Relaxed surfaces of Ag3CuRh2O6 (C2/m)

Miller indices refer to the conventional cell with roughly a = 5.3 Å, b = 9.2 Å, c = 6.5 Å, beta = 105.8°. A slab's termination, or an adsorbate's site, needn't be the most stable one. Unless it was free, the lattice is the bulk crystal's, which may come from another functional.

A (012) slab (24 Ag, 8 Cu, 48 O and 16 Rh atoms, net moment 1.5 μB), relaxed in r2SCAN with the first 44 atoms held:
96
Lattice="5.2648 0 0 -1.7637 19.2628 0 0 0 28.0912" pbc="T T F"
Ag 0.869 6.316 11.608
O 0.862 12.742 11.631
Cu 2.619 15.948 11.608
O -0.889 19.154 11.584
Ag 3.501 4.869 12.1
O 3.504 11.307 12.121
Rh -0.013 14.509 12.097
O 1.744 17.709 12.076
Ag 0.869 3.447 12.584
O 0.862 9.871 12.608
Rh 2.619 13.071 12.587
O -0.898 16.273 12.563
Ag 3.501 2.001 13.077
O 3.495 8.426 13.1
Cu -0.013 11.632 13.077
O 1.744 14.838 13.053
O -0.889 13.393 13.545
Ag 0.869 0.554 13.569
O 0.871 6.991 13.59
Rh 2.619 10.193 13.567
O 1.735 11.958 14.033
O 3.495 5.555 14.077
Rh -0.013 8.755 14.056
Ag 1.737 18.395 14.053
Cu 2.619 7.317 14.546
O -0.889 10.523 14.523
Ag -0.895 16.948 14.546
O 0.862 4.11 14.569
Rh -0.013 5.878 15.036
O 1.744 9.078 15.014
Ag 1.737 15.501 15.038
O 3.504 2.676 15.059
O 0.862 1.24 15.546
Rh 2.619 4.44 15.525
O 4.367 7.642 15.502
Ag -0.895 14.079 15.523
Cu -0.013 3.001 16.015
O 1.744 6.207 15.992
Ag 1.737 12.632 16.015
O 1.731 19.058 16.038
Rh 2.619 1.562 16.505
O 4.376 4.762 16.484
Ag -0.895 11.186 16.508
O -0.892 17.623 16.528
Ag -1.585 18.127 7.832
Ag 1.031 16.859 8.078
O -0.017 3.44 8.228
Ag 3.627 15.464 8.347
O 2.558 2.133 8.7
Ag 0.97 14.206 8.797
Rh 1.62 3.866 9.12
O -0.028 0.66 9.182
Ag 3.592 12.869 9.282
O 1.123 5.802 9.531
Rh 4.312 2.426 9.581
Cu 4.642 5.387 9.665
Ag 0.958 11.571 9.673
O 0.86 18.469 9.661
Cu 1.73 0.986 10.088
O 3.346 4.172 10.102
Ag 3.556 10.217 10.112
O 3.502 17.071 10.173
Ag 0.936 8.947 10.532
O 0.841 2.788 10.57
Rh 2.607 18.831 10.634
O 0.87 15.615 10.668
Ag 3.594 7.546 11.009
O 3.441 1.329 11.09
Rh -0.014 17.384 11.112
O 3.504 14.179 11.154
O 1.755 3.321 16.91
Rh 5.243 0.134 17.029
Ag 1.719 9.867 16.957
O 1.739 16.198 17.004
O 4.358 1.856 17.396
Ag 4.317 8.403 17.456
O -0.899 14.708 17.508
Cu 0.865 17.956 17.514
O 1.729 0.444 17.845
Ag 1.726 7.216 17.942
O 1.77 13.294 17.998
Rh 3.5 16.506 17.997
Ag 4.427 5.823 18.338
O 2.649 18.253 18.375
O -0.894 11.826 18.477
Rh 0.86 15.069 18.487
O 1.801 10.519 18.913
O -0.035 16.766 18.858
Cu 3.48 13.645 19.006
O 2.594 15.409 19.342
O 3.916 8.926 19.381
Rh 0.886 12.148 19.47
O 0.02 13.907 19.803
Rh 3.603 10.684 19.866
O 2.621 12.409 20.325
O -0.169 11.275 20.798

A (210) slab (30 Ag, 10 Cu, 60 O and 20 Rh atoms), relaxed in r2SCAN:
120
Lattice="6.4536 0 0 1.4388 18.9253 0 0 0 28.0979" pbc="T T F"
O 3.877 1.332 7.204
Ag 5.758 0.986 7.878
Rh 2.631 2.234 8.173
O 3.746 3.897 8.158
O 4.651 15.113 8.286
O 1.284 0.793 8.392
Ag 5.744 3.774 8.689
O 3.71 6.776 8.918
Rh 2.577 5.197 9.042
Ag 6.602 14.882 8.98
O 1.327 3.576 9.109
Cu 4.264 13.55 9.101
Rh 3.362 16.142 9.354
O 4.467 17.754 9.403
Ag 5.697 6.638 9.481
O 2.105 14.552 9.478
O 3.7 9.634 9.661
Cu 2.592 8.075 9.781
Ag 6.49 17.658 9.821
O 1.293 6.55 9.933
O 2.998 1.781 10.056
Rh 1.815 0.13 10.166
Ag 5.693 9.499 10.24
O 2.055 17.443 10.314
O 3.788 12.514 10.529
Ag 5.023 1.605 10.623
Rh 2.574 10.925 10.579
O 1.293 9.336 10.691
O 2.949 4.663 10.88
Cu 1.733 3.055 11.013
Ag 5.832 12.44 11.027
O 0.589 1.433 11.149
O 3.741 15.615 11.213
Ag 4.986 4.529 11.442
Rh 2.558 13.951 11.356
O 1.38 12.332 11.513
Ag 5.788 15.42 11.747
Rh 1.761 5.971 11.846
O 2.993 7.524 11.83
O 0.546 4.343 11.981
O 3.727 18.515 12.085
Cu 2.517 16.912 12.201
Ag 5.011 7.411 12.302
O 1.355 15.277 12.314
O 2.988 10.488 12.441
Rh 1.783 8.874 12.634
Ag 5.74 18.378 12.641
O 0.573 7.276 12.827
O 2.266 2.527 12.913
Rh 1.068 0.899 13.039
Ag 5.025 10.339 12.992
O 7.757 18.2 13.167
O 3.032 13.426 13.274
Cu 1.798 11.834 13.401
Ag 4.276 2.368 13.471
O 7.039 10.221 13.558
O 2.253 5.429 13.741
Ag 5.046 13.308 13.814
Rh 1.037 3.826 13.88
O 6.29 2.2 14.013
O 3.025 16.38 14.084
Rh 1.824 14.753 14.218
Ag 4.269 5.271 14.284
O 7.062 13.15 14.357
O 2.276 8.358 14.541
Ag 5.039 16.211 14.627
Cu 1.064 6.745 14.697
O 6.284 5.153 14.824
O 1.559 0.379 14.931
Ag 4.29 8.241 15.107
Rh 1.794 17.68 15.058
O 7.049 16.053 15.185
O 2.289 11.304 15.271
Ag 3.575 0.201 15.457
Rh 1.079 9.705 15.464
O 6.328 8.091 15.658
O 1.507 3.303 15.784
Ag 4.304 11.168 15.796
Cu 0.344 1.667 15.896
O 5.588 0.065 16.012
O 2.315 14.236 16.117
O 6.322 11.055 16.268
Rh 1.101 12.609 16.252
Ag 3.527 3.16 16.35
O 1.481 6.248 16.585
Rh 6.757 4.629 16.742
Ag 4.329 14.05 16.656
O 5.575 2.965 16.884
O 2.272 17.147 16.949
Ag 3.483 6.139 17.071
Cu 7.582 15.525 17.085
O 6.366 13.917 17.218
O 1.569 9.243 17.407
Rh 6.742 7.654 17.519
Ag 4.292 16.974 17.475
O 5.527 6.065 17.569
O 0.806 1.136 17.784
Ag 3.623 9.081 17.858
Rh 7.501 18.449 17.932
O 6.317 16.798 18.042
O 1.569 12.029 18.165
Ag 2.825 0.921 18.277
Cu 6.723 10.505 18.317
O 5.615 8.945 18.438
O 0.756 4.028 18.62
Ag 3.618 11.941 18.617
O 4.848 0.825 18.695
Rh 5.953 2.437 18.744
Cu 5.052 5.029 18.997
O 1.534 15.004 18.989
Ag 2.713 3.698 19.117
Rh 6.738 13.383 19.056
O 5.605 11.804 19.181
Ag 3.571 14.806 19.408
O 1.577 17.786 19.706
O 4.664 3.467 19.812
O 5.569 14.683 19.94
Rh 6.684 16.346 19.925
Ag 3.557 17.594 20.22
O 5.438 17.247 20.894

A (110) slab (18 Ag, 6 Cu, 36 O and 12 Rh atoms), relaxed in r2SCAN:
72
Lattice="6.4536 0 0 1.4388 10.4296 0 0 0 27.6817" pbc="T T F"
O 3.864 0.703 7.385
O 4.485 5.837 7.46
Cu 4.917 9.427 7.823
Ag 5.811 0.305 8.021
Ag 6.38 5.397 8.06
O 2.749 10.311 8.456
O 1.907 5.107 8.56
Rh 3.266 6.517 8.628
Rh 2.581 1.447 8.673
O 4.448 8.108 8.998
O 3.694 2.992 9.083
Ag 5.718 2.805 9.483
Ag 6.506 7.962 9.477
O 1.284 2.484 9.925
O 2.053 7.675 9.906
Rh 2.488 4.081 10.142
Rh 3.222 9.286 10.13
O 2.973 0.505 10.361
O 3.692 5.707 10.372
Ag 5.021 0.204 10.854
Ag 5.728 5.431 10.902
O 1.295 5.156 11.4
O 2.026 10.355 11.374
Cu 1.765 1.538 11.63
Cu 2.498 6.754 11.636
O 2.995 3.121 11.873
O 3.719 8.333 11.87
Ag 5.009 2.873 12.387
Ag 5.733 8.085 12.38
O 0.572 2.585 12.866
O 1.296 7.794 12.866
Rh 1.791 4.187 13.107
Rh 2.51 9.401 13.096
O 2.283 0.579 13.326
O 3.008 5.787 13.349
Ag 4.3 0.305 13.824
Ag 5.018 5.513 13.861
O 6.31 0.031 14.336
O 7.035 5.239 14.359
Rh 1.073 1.631 14.578
Rh 1.793 6.846 14.59
O 2.292 3.234 14.82
O 3.007 8.454 14.82
Ag 4.309 2.945 15.299
Ag 5.024 8.162 15.306
O 6.323 2.697 15.812
O 7.038 7.914 15.816
Cu 1.805 9.493 16.049
Cu 1.099 4.279 16.056
O 1.57 0.662 16.284
O 2.277 5.892 16.311
Ag 3.591 0.387 16.783
Ag 4.298 5.613 16.831
O 5.626 0.11 17.313
O 6.345 5.312 17.324
Rh 0.377 1.736 17.543
Rh 1.081 6.961 17.556
O 1.581 3.333 17.761
O 2.25 8.571 17.78
Ag 3.601 3.012 18.203
Ag 4.252 8.284 18.209
O 5.624 2.825 18.602
O 6.309 8.139 18.688
Rh 6.737 4.37 19.012
O 0.958 0.71 19.125
Rh 7.491 9.73 19.057
O 1.554 5.936 19.231
Ag 2.939 0.42 19.625
Ag 3.507 5.512 19.664
Cu 5.84 6.82 19.862
O 6.273 10.41 20.225
O 5.454 5.114 20.3

A (11-1) slab (18 Ag, 6 Cu, 36 O and 12 Rh atoms), relaxed in r2SCAN with the first 24 atoms held:
72
Lattice="7.1271 0 0 -2.5862 10.2058 0 0 0 26.2466" pbc="T T F"
Ag 1.293 3.042 11.297
Cu 4.857 3.042 11.297
Ag 0 8.145 11.297
Cu 3.564 8.145 11.297
O 4.406 1.122 11.74
O 3.113 6.225 11.74
O -0.532 2.581 12.214
O -1.825 7.684 12.214
Ag 2.586 0.647 12.658
Rh 6.15 0.654 12.662
Ag 1.293 5.75 12.658
Rh 4.857 5.757 12.662
O 4.406 3.831 13.103
O 3.113 8.934 13.103
O 0.766 0.193 13.587
O -0.527 5.296 13.587
Ag 2.586 3.377 14.032
Rh 6.15 3.37 14.028
Ag 1.293 8.48 14.032
Rh 4.857 8.473 14.028
O 5.705 1.443 14.477
O 4.412 6.546 14.477
O 0.766 2.902 14.95
O -0.527 8.005 14.95
O 1.839 2.863 7.462
O 0.546 7.966 7.462
Ag -0.997 4.879 7.596
Ag -2.29 9.982 7.596
Cu 1.597 4.59 7.922
Cu 0.304 9.693 7.922
O 4.046 4.667 8.092
O 2.753 9.769 8.092
Ag 0.035 2.479 8.515
Rh 3.523 2.758 8.511
Ag -1.258 7.582 8.515
Rh 2.229 7.861 8.511
O 3.088 0.895 9.074
O 1.795 5.998 9.074
O 5.301 2.265 9.477
O 4.008 7.367 9.477
Rh 4.862 0.345 9.894
Rh 3.569 5.448 9.894
Ag 1.31 0.364 10.096
Ag 0.017 5.466 10.096
O 3.122 3.493 10.297
O 1.829 8.596 10.297
O 5.282 4.95 10.868
O 3.989 10.053 10.868
Cu 0.292 0.989 15.397
Ag 3.886 1 15.402
Cu -1.001 6.092 15.397
Ag 2.593 6.103 15.402
O 5.698 4.175 15.832
O 4.405 9.278 15.832
O 2.048 0.528 16.315
O 0.755 5.631 16.315
Ag 3.84 3.714 16.707
Ag 2.547 8.817 16.707
Rh 0.321 3.686 16.803
Rh -0.972 8.789 16.803
O -0.117 1.768 17.216
O -1.41 6.871 17.217
O 2.025 3.136 17.533
O 0.732 8.239 17.533
Ag 5.137 1.374 18.033
Ag 3.844 6.477 18.033
Rh 1.722 1.219 18.12
Rh 0.429 6.322 18.12
O -0.297 4.591 18.357
O -1.59 9.693 18.357
O 3.33 1.19 18.943
O 2.037 6.293 18.943

A (021) slab (18 Ag, 6 Cu, 36 O and 12 Rh atoms), relaxed in r2SCAN with the first 30 atoms held:
72
Lattice="5.2648 0 0 1.7374 15.404 0 0 0 24.8256" pbc="T T F"
Ag 5.265 1.794 10.269
O 2.635 4.386 10.277
Ag 6.133 9.496 10.269
O 3.504 12.088 10.277
Cu 4.383 5.2 10.874
Cu 5.252 12.902 10.874
Ag 2.632 0.905 11.48
O 5.258 3.488 11.498
O 0.866 6.014 11.472
Ag 3.501 8.607 11.48
O 6.127 11.19 11.498
O 1.735 13.716 11.472
Rh 1.751 4.3 12.1
Rh 2.619 12.002 12.1
Ag 0 0 12.712
O 2.626 2.584 12.728
O 3.507 5.118 12.695
Ag 0.869 7.702 12.712
O 3.495 10.286 12.728
O 4.376 12.82 12.695
Rh 4.383 3.402 13.324
Rh 5.252 11.104 13.324
O 0.875 4.214 13.925
Ag 3.501 6.797 13.943
O 1.744 11.916 13.925
Ag 4.37 14.499 13.943
O 5.267 1.688 13.951
O 6.136 9.39 13.951
Cu 1.751 2.502 14.549
Cu 2.619 10.204 14.549
O 2.945 1.09 7.605
O 3.814 8.792 7.605
O 2.677 6.021 7.9
O 3.546 13.722 7.9
Cu 1.215 0.857 8.022
Ag 5.54 3.352 8.031
Cu 2.084 8.559 8.022
Ag 6.409 11.054 8.031
Rh 4.284 6.993 8.352
Rh 5.152 14.695 8.352
O 5.155 0.079 9.009
Ag 2.85 2.746 8.961
O 5.222 5.282 9.022
O 6.024 7.781 9.009
Ag 3.719 10.448 8.961
O 6.091 12.984 9.022
Rh 1.733 6.074 9.594
Rh 2.602 13.776 9.594
O 3.512 6.933 10.169
O 4.38 14.635 10.169
Ag 0.859 5.999 15.035
Ag 1.728 13.701 15.035
O 2.641 0.769 15.193
O 3.536 3.311 15.16
O 3.51 8.471 15.193
O 4.405 11.013 15.16
Rh 4.415 1.578 15.822
Rh 5.283 9.28 15.822
Ag 3.483 5.022 16.335
O 0.967 7.64 16.288
Ag 4.352 12.724 16.335
O 1.835 15.342 16.288
O 0.902 2.362 16.382
O 1.77 10.064 16.382
Rh 1.879 0.582 16.994
Rh 2.748 8.284 16.994
Ag 0.884 4.371 17.235
Ag 1.753 12.073 17.235
O 3.367 1.651 17.423
O 4.236 9.353 17.423
O 3.134 6.587 17.578
O 4.003 14.289 17.578

A (210) slab (30 Ag, 10 Cu, 60 O and 20 Rh atoms), relaxed in r2SCAN:
120
Lattice="6.4536 0 0 1.4388 18.9253 0 0 0 26.487" pbc="T T F"
O 1.821 0.502 7.129
O 4.317 0.124 7.26
Ag 6.315 0.184 7.608
O 5.037 10.982 7.649
O 3.462 16.211 7.705
Ag 0.699 8.118 7.82
Rh 4.279 17.88 7.78
Cu 3.978 9.466 7.872
O 2.851 7.986 7.973
Rh 3.209 1.496 8.107
O 4.412 3.05 8.183
Ag 7.014 10.913 8.263
O 5.143 13.925 8.527
Rh 3.943 12.355 8.586
Ag 6.409 2.949 8.685
O 2.589 10.816 8.744
Cu 3.314 4.383 8.989
O 4.482 5.946 8.996
Ag 7.144 13.841 9.041
O 2.005 2.861 9.091
Rh 4.011 15.32 9.329
O 5.293 16.897 9.259
Ag 6.475 5.852 9.44
O 2.729 13.753 9.48
Rh 3.299 7.287 9.736
O 4.48 8.924 9.776
Ag 7.31 16.814 9.762
O 2.056 5.67 9.861
O 3.704 0.97 9.968
O 2.859 16.665 10.348
Cu 4.085 18.214 10.251
Ag 6.461 8.794 10.388
O 4.353 11.886 10.437
Ag 5.776 0.772 10.518
Rh 3.19 10.245 10.601
O 2.055 8.593 10.752
Rh 2.512 2.251 10.995
O 3.726 3.82 11.028
Ag 6.398 11.725 11.012
O 1.343 0.583 11.113
O 4.446 14.76 11.256
Cu 3.168 13.205 11.391
Ag 5.747 3.677 11.481
O 1.97 11.555 11.55
O 3.721 6.766 11.663
Rh 2.514 5.166 11.825
Ag 6.454 14.672 11.814
O 1.312 3.533 11.993
Ag 5.729 6.613 12.243
Rh 3.277 16.097 12.239
O 4.517 17.703 12.178
O 2.014 14.52 12.347
O 3.708 9.732 12.507
Cu 2.512 8.106 12.63
Ag 6.525 17.553 12.675
O 1.3 6.498 12.766
O 3.017 1.71 12.883
Rh 1.825 0.098 13.044
Ag 5.711 9.618 13.098
O 2.074 17.402 13.213
O 3.663 12.667 13.274
Ag 5.04 1.527 13.39
Rh 2.473 11.046 13.443
O 1.28 9.434 13.605
O 2.997 4.646 13.722
Ag 5.665 12.517 13.812
Cu 1.786 3.038 13.858
O 0.59 1.412 13.981
O 3.722 15.55 14.141
Ag 5.022 4.532 14.245
Rh 2.459 13.973 14.249
O 1.22 12.367 14.31
O 2.986 7.612 14.495
Rh 1.784 5.978 14.663
Ag 5.736 15.398 14.674
O 0.576 4.378 14.825
O 3.766 18.515 14.937
Ag 5.005 7.468 15.008
Cu 2.568 16.865 15.096
O 1.291 15.31 15.231
O 2.955 10.562 15.375
O 0.571 7.325 15.461
Rh 1.786 8.893 15.493
Ag 5.792 18.345 15.476
O 2.243 2.551 15.736
Rh 1.108 0.899 15.887
Ag 4.976 10.372 15.971
Ag 4.291 2.35 16.1
O 2.878 13.405 16.139
O 1.384 18.183 16.05
Cu 1.652 11.856 16.237
O 7.048 10.175 16.521
O 2.241 5.474 16.627
O 6.271 2.22 16.711
Ag 4.881 13.255 16.726
Rh 0.998 3.857 16.752
Ag 4.276 5.292 17.048
O 3.008 16.317 17.008
O 6.898 13.172 17.228
Rh 1.726 14.75 17.158
O 2.294 8.284 17.397
Ag 5.047 16.228 17.447
O 6.269 5.199 17.492
Cu 0.984 6.761 17.499
O 1.709 0.329 17.743
Ag 4.343 8.196 17.804
Rh 1.794 17.714 17.902
O 7.047 16.145 17.961
Ag 3.738 0.231 18.225
O 6.34 8.094 18.305
Rh 1.09 9.649 18.381
O 1.447 3.158 18.515
Cu 0.319 1.679 18.616
Ag 3.598 3.026 18.668
Rh 1.459 12.19 18.708
O 5.714 0.162 18.839
O 2.275 13.86 18.783
Ag 4.438 10.959 18.88
O 6.436 11.021 19.229
O 2.478 10.643 19.359

A (12-1) slab (24 Ag, 8 Cu, 48 O and 16 Rh atoms, net moment 0.9 μB), relaxed in r2SCAN with the first 36 atoms held:
96
Lattice="7.1271 0 0 1.9547 12.9324 0 0 0 27.7071" pbc="T T F"
O 3.119 2.316 11.513
Rh 3.564 4.286 11.699
Ag 7.127 4.291 11.704
O 4.014 6.252 11.89
O 6.361 12.558 12.05
Ag 1.293 1.588 12.237
Cu 4.857 1.588 12.237
O 5.307 3.55 12.425
O 7.654 9.856 12.584
Ag 4.541 11.817 12.77
Rh 8.104 11.823 12.776
O 6.595 0.86 12.961
O 1.825 7.156 13.13
Rh 2.27 9.126 13.315
Ag 5.834 9.132 13.321
O 2.721 11.092 13.507
O 3.113 4.466 13.666
Cu 3.564 6.428 13.854
Ag 7.127 6.428 13.854
O 4.014 8.39 14.041
O 4.406 1.764 14.2
Ag 1.293 3.725 14.386
Rh 4.857 3.73 14.392
O 5.302 5.7 14.577
O 7.659 11.996 14.746
Ag 2.586 1.039 14.937
Rh 6.15 1.034 14.932
O 6.6 3 15.123
O 1.82 9.306 15.283
Cu 2.27 11.268 15.47
Ag 5.834 11.268 15.47
O 0.766 0.298 15.658
O 3.113 6.604 15.817
Rh 3.564 8.57 16.009
Ag 7.127 8.565 16.003
O 4.009 10.54 16.194
O 4.99 10.628 7.031
Ag 2.169 12.547 7.749
O 6.312 8.196 7.848
Ag 3.205 9.958 7.894
Rh 6.686 10.145 7.939
Cu 4.805 12.17 7.956
O 7.209 12.132 8.085
O 7.643 5.525 8.319
Rh 7.995 7.435 8.522
Ag 4.521 7.465 8.55
O 8.468 9.422 8.652
O 1.83 2.895 8.838
Cu 2.163 4.783 8.986
Ag 5.857 4.821 9.067
O 2.689 6.702 9.17
O 3.068 0.258 9.467
Ag 7.151 2.137 9.53
Rh 3.495 2.197 9.574
O 3.971 4.164 9.696
O 6.36 10.396 9.863
Rh 6.801 12.382 10.05
O 5.3 1.415 10.247
Ag 3.238 12.392 10.262
O 7.668 7.7 10.434
Ag 4.531 9.654 10.605
Cu 8.117 9.675 10.612
O 8.518 11.621 10.811
O 1.824 5.031 11.1
Ag 5.832 6.954 11.147
Rh 2.274 6.963 11.159
O 2.711 8.946 11.34
O 4.423 3.913 16.36
Rh 4.851 5.89 16.548
Ag 1.292 5.898 16.556
O 5.299 7.82 16.605
O 5.724 1.216 16.907
Ag 2.611 3.192 17.073
Cu 6.132 3.167 17.092
O 6.581 5.145 17.27
O 1.839 11.446 17.461
Ag 3.885 0.483 17.581
Rh 0.349 0.469 17.67
O 0.787 2.464 17.795
O 3.169 8.709 18.023
Rh 3.656 10.7 18.115
Ag 7.12 10.684 18.114
O 4.027 12.636 18.185
O 4.43 6.141 18.536
Ag 1.283 8.016 18.634
Cu 4.969 8.069 18.7
O 5.318 9.96 18.818
O 5.791 3.388 19.056
Ag 2.593 5.353 19.129
Rh 6.244 5.381 19.173
O 6.889 0.859 19.441
O 6.611 7.294 19.352
Rh 0.486 2.593 19.729
Ag 3.907 2.75 19.67
O 0.793 4.609 19.817
O 2.102 2.297 20.491

A (111) slab (24 Ag, 8 Cu, 48 O and 16 Rh atoms), relaxed in r2SCAN:
96
Lattice="9.3775 0 0 3.9459 9.761 0 0 0 27.4222" pbc="T T F"
Ag 9.12 0.137 7.545
O 3.345 1.574 7.665
O 5.218 6.509 7.682
O 6.262 1.601 7.78
O 8.168 6.465 7.907
Cu 5.306 0.112 8.154
Rh 6.687 7.504 8.241
Rh 4.706 2.806 8.315
Ag 9.136 2.997 8.493
Ag 11.118 8.043 8.551
O 5.391 9.159 8.613
O 3.399 4.28 8.674
O 7.937 8.95 9.028
O 5.96 4.156 9.053
Rh 2.724 0.772 9.312
Rh 4.678 5.643 9.316
Ag 9.38 5.756 9.369
Ag 7.416 0.996 9.464
O 1.412 2.256 9.725
O 3.36 7.158 9.736
O 6.032 7.032 10.032
O 4.056 2.143 10.06
Cu 2.708 3.649 10.421
Cu 4.681 8.506 10.418
Ag 7.335 3.703 10.522
Ag 9.294 8.499 10.608
O 8.8 0.251 10.846
O 10.748 5.124 10.81
O 2.058 0.065 11.137
O 4.03 4.965 11.155
Rh 0.762 1.588 11.522
Rh 2.722 6.468 11.53
Ag 7.401 6.461 11.541
Ag 5.43 1.591 11.555
O 8.797 3.081 11.902
O 10.777 7.947 11.964
O 2.084 2.955 12.229
O 4.057 7.822 12.239
Ag 5.413 4.449 12.641
Rh 10.122 4.435 12.614
Ag 7.374 9.317 12.645
Rh 12.106 9.313 12.633
O 6.825 1.036 13.002
O 8.791 5.918 13.018
O 9.49 0.921 13.329
O 11.454 5.785 13.334
Ag 3.458 2.401 13.71
Cu 8.148 2.403 13.693
Ag 5.436 7.264 13.714
Cu 10.123 7.262 13.731
O 6.818 3.88 14.09
O 8.782 8.744 14.095
O 9.481 3.747 14.406
O 11.447 8.629 14.422
Ag 1.521 0.348 14.78
Rh 6.166 0.352 14.79
Ag 3.481 5.216 14.783
Rh 8.149 5.23 14.81
O 4.838 1.843 15.186
O 6.81 6.71 15.195
O 7.495 1.718 15.46
O 9.475 6.584 15.522
Ag 1.493 3.204 15.883
Rh 6.172 3.197 15.894
Ag 3.465 8.074 15.869
Rh 8.133 8.076 15.903
O 4.864 4.7 16.269
O 6.837 9.6 16.288
O 7.524 4.541 16.614
O 9.472 9.414 16.578
Ag 8.978 1.166 16.816
Ag 10.937 5.962 16.902
Cu 4.214 1.159 17.006
Cu 6.186 6.016 17.003
O 2.862 2.633 17.392
O 4.838 7.522 17.364
O 5.535 2.507 17.688
O 7.482 7.409 17.699
Ag 10.856 8.67 17.96
Ag 8.891 3.909 18.055
Rh 4.217 4.022 18.108
Rh 6.17 8.894 18.112
O 0.958 0.716 18.395
O 2.934 5.508 18.373
O 3.503 0.507 18.811
O 5.496 5.385 18.75
Ag 7.154 1.621 18.873
Ag 9.137 6.668 18.931
Rh 4.188 6.859 19.109
Rh 2.207 2.162 19.183
Cu 12.966 9.552 19.271
O 10.104 3.199 19.518
O 12.009 8.064 19.644
O 3.676 3.156 19.742
O 5.546 8.095 19.759
Ag 9.152 9.528 19.879

A (112) slab (30 Ag, 10 Cu, 60 O and 20 Rh atoms), relaxed in r2SCAN with the first 46 atoms held:
120
Lattice="10.5284 0 0 4.3812 12.3236 0 0 0 26.1027" pbc="T T F"
O 1.756 4.702 11.029
O 7.02 4.702 11.029
Rh 6.14 2.88 11.138
Rh 11.404 2.88 11.138
O 5.266 1.053 11.241
O 10.53 1.053 11.241
Ag 4.374 9.694 11.518
Ag 9.638 9.694 11.518
O 4.382 6.012 11.793
O 9.646 6.012 11.793
Cu 3.507 4.193 11.903
Cu 8.771 4.193 11.903
O 2.632 2.373 12.013
O 7.896 2.373 12.013
Ag 7.021 11.015 12.288
Ag 12.285 11.015 12.288
O 7.012 7.332 12.565
O 12.277 7.332 12.565
Rh 6.138 5.505 12.668
Rh 11.403 5.505 12.668
O 5.258 3.683 12.777
O 10.522 3.683 12.777
Ag 0 0 13.051
Ag 5.264 0 13.051
O 4.388 8.64 13.326
O 9.652 8.64 13.326
Rh 3.507 6.818 13.434
Rh 8.771 6.818 13.434
O 2.633 4.991 13.538
O 7.897 4.991 13.538
Ag 2.624 1.309 13.815
Ag 7.889 1.309 13.815
O 7.014 9.95 14.09
O 12.278 9.95 14.09
Cu 6.138 8.131 14.2
Cu 11.403 8.131 14.2
O 5.263 6.312 14.309
O 10.527 6.312 14.309
Ag 5.271 2.629 14.585
Ag 10.536 2.629 14.585
O 4.38 11.271 14.862
O 9.644 11.271 14.862
Rh 3.506 9.444 14.965
Rh 8.77 9.444 14.965
O 7.889 7.622 15.073
O 13.153 7.622 15.073
O 8.773 10.557 7.279
O 14.037 10.557 7.279
Ag 1.946 3.64 8.003
Ag 7.21 3.64 8.003
O 6.094 11.755 7.984
O 11.359 11.755 7.984
O 4.668 8.001 8.053
O 9.933 8.001 8.053
Rh 5.165 9.975 8.057
Rh 10.429 9.975 8.057
Cu 8.196 8.38 8.323
Cu 13.46 8.381 8.324
Ag 4.581 4.701 8.511
Ag 9.845 4.701 8.511
O 4.34 0.758 8.758
O 9.604 0.759 8.758
Rh 7.843 11.297 8.797
Rh 13.107 11.298 8.797
O 6.878 9.467 8.975
O 12.142 9.467 8.976
Ag 7.235 6.076 9.226
Ag 12.5 6.076 9.226
O 1.752 2.087 9.511
O 7.016 2.088 9.511
Cu 0.846 0.28 9.552
Cu 6.11 0.28 9.552
O 4.382 10.748 9.689
O 9.646 10.748 9.689
Ag 4.575 7.072 9.977
Ag 9.84 7.072 9.977
O 4.387 3.366 10.275
O 9.651 3.366 10.275
Rh 3.506 1.557 10.352
Rh 8.77 1.557 10.352
O 6.966 12.068 10.485
O 12.23 12.069 10.485
Ag 6.992 8.451 10.826
Ag 12.256 8.452 10.826
Ag 2.61 3.862 15.31
Ag 7.874 3.862 15.31
O 2.657 0.254 15.617
O 7.922 0.254 15.617
O 5.256 8.957 15.824
O 10.52 8.957 15.824
Rh 6.134 10.763 15.752
Rh 11.398 10.763 15.752
Ag 5.187 5.194 16.079
Ag 10.451 5.194 16.079
O 5.251 1.579 16.379
O 10.515 1.579 16.379
Cu 8.769 12.056 16.548
Cu 14.034 12.056 16.548
O 7.892 10.243 16.595
O 13.156 10.243 16.595
Ag 2.585 6.219 16.925
Ag 7.85 6.219 16.925
O 2.701 2.779 17.069
O 7.965 2.779 17.069
Rh 1.778 1.081 17.294
Rh 7.042 1.081 17.294
O 5.287 11.592 17.305
O 10.551 11.592 17.305
Ag 5.248 7.566 17.566
Ag 10.512 7.566 17.566
O 4.818 4.235 17.838
O 10.082 4.235 17.838
Rh 4.5 2.431 17.975
Rh 9.764 2.431 17.975
O 3.512 0.639 18.098
O 8.777 0.639 18.097
Ag 7.857 8.657 18.095
Ag 13.121 8.657 18.095
O 0.724 1.661 18.774
O 5.989 1.661 18.774
